Relaxed crystal structures

Mn4SeS3 (P3m1), relaxed in r2SCAN:
{"group": "P3m1", "cell": {"a": 3.972, "c": 13.022}, "sites": [["Mn", "1a", 0, 0, 0], ["S", "1a", 0, 0, 0.184], ["Mn", "1b", "1/3", "2/3", 0.2424], ["S", "1b", "1/3", "2/3", 0.4275], ["Mn", "1a", 0, 0, 0.4862], ["S", "1a", 0, 0, 0.6713], ["Mn", "1b", "1/3", "2/3", 0.7289], ["Se", "1b", "1/3", "2/3", 0.9237]]}

MnS (P3m1), relaxed in r2SCAN:
{"group": "P3m1", "cell": {"a": 3.921, "c": 16.027}, "sites": [["Mn", "1a", 0, 0, 0], ["S", "1a", 0, 0, 0.15], ["Mn", "1b", "1/3", "2/3", 0.2002], ["S", "1b", "1/3", "2/3", 0.35], ["Mn", "1c", "2/3", "1/3", 0.3998], ["S", "1c", "2/3", "1/3", 0.5497], ["Mn", "1a", 0, 0, 0.5994], ["S", "1a", 0, 0, 0.7493], ["Mn", "1b", "1/3", "2/3", 0.7995], ["S", "1b", "1/3", "2/3", 0.9495]]}

Zn2Mn7S9 (P3m1), relaxed in r2SCAN:
{"group": "P3m1", "cell": {"a": 3.887, "c": 28.795}, "sites": [["Zn", "1a", 0, 0, 0], ["S", "1a", 0, 0, 0.0812], ["Zn", "1b", "1/3", "2/3", 0.1066], ["S", "1b", "1/3", "2/3", 0.1879], ["Mn", "1c", "2/3", "1/3", 0.2169], ["S", "1c", "2/3", "1/3", 0.3002], ["Mn", "1a", 0, 0, 0.329], ["S", "1a", 0, 0, 0.4128], ["Mn", "1b", "1/3", "2/3", 0.442], ["S", "1b", "1/3", "2/3", 0.5254], ["Mn", "1c", "2/3", "1/3", 0.5541], ["S", "1c", "2/3", "1/3", 0.6374], ["Mn", "1a", 0, 0, 0.6661], ["S", "1a", 0, 0, 0.7494], ["Mn", "1b", "1/3", "2/3", 0.7781], ["S", "1b", "1/3", "2/3", 0.8614], ["Mn", "1c", "2/3", "1/3", 0.8901], ["S", "1c", "2/3", "1/3", 0.974]]}

LiMn4AsS3 (P3m1), relaxed in r2SCAN:
{"group": "P3m1", "cell": {"a": 4.045, "c": 12.877}, "sites": [["Mn", "1a", 0, 0, 0], ["S", "1a", 0, 0, 0.1893], ["Mn", "1b", "1/3", "2/3", 0.2444], ["As", "1b", "1/3", "2/3", 0.4443], ["Li", "1a", 0, 0, 0.3814], ["Mn", "1c", "2/3", "1/3", 0.5231], ["S", "1c", "2/3", "1/3", 0.7095], ["Mn", "1b", "1/3", "2/3", 0.7585], ["S", "1b", "1/3", "2/3", 0.9483]]}

ZnMnS2 (P3m1), relaxed in r2SCAN:
{"group": "P3m1", "cell": {"a": 3.852, "c": 31.775}, "sites": [["Zn", "1a", 0, 0, 0], ["S", "1a", 0, 0, 0.0735], ["Zn", "1b", "1/3", "2/3", 0.0974], ["S", "1b", "1/3", "2/3", 0.171], ["Zn", "1a", 0, 0, 0.1948], ["S", "1a", 0, 0, 0.2683], ["Zn", "1c", "2/3", "1/3", 0.2922], ["S", "1c", "2/3", "1/3", 0.3659], ["Zn", "1a", 0, 0, 0.3896], ["S", "1a", 0, 0, 0.4632], ["Mn", "1b", "1/3", "2/3", 0.4904], ["S", "1b", "1/3", "2/3", 0.5658], ["Mn", "1c", "2/3", "1/3", 0.5928], ["S", "1c", "2/3", "1/3", 0.6682], ["Mn", "1a", 0, 0, 0.6952], ["S", "1a", 0, 0, 0.7706], ["Mn", "1b", "1/3", "2/3", 0.7975], ["S", "1b", "1/3", "2/3", 0.8729], ["Mn", "1c", "2/3", "1/3", 0.8999], ["S", "1c", "2/3", "1/3", 0.9759]]}

BeMn4S5 (P3m1), relaxed in r2SCAN:
{"group": "P3m1", "cell": {"a": 3.789, "c": 15.973}, "sites": [["Be", "1a", 0, 0, 0], ["S", "1a", 0, 0, 0.1314], ["Mn", "1b", "1/3", "2/3", 0.189], ["S", "1b", "1/3", "2/3", 0.3384], ["Mn", "1c", "2/3", "1/3", 0.3958], ["S", "1c", "2/3", "1/3", 0.5451], ["Mn", "1a", 0, 0, 0.6024], ["S", "1a", 0, 0, 0.7517], ["Mn", "1b", "1/3", "2/3", 0.8095], ["S", "1b", "1/3", "2/3", 0.9608]]}

ZnMnS2 (Pna21), relaxed in r2SCAN:
{"group": "Pna2_1", "cell": {"a": 6.675, "b": 7.762, "c": 6.335}, "sites": [["Zn", "4a", 0.0805, 0.6252, 0], ["Mn", "4a", 0.0839, 0.1243, 0], ["S", "4a", 0.0883, 0.1297, 0.3793], ["S", "4a", 0.0786, 0.6207, 0.3696]]}
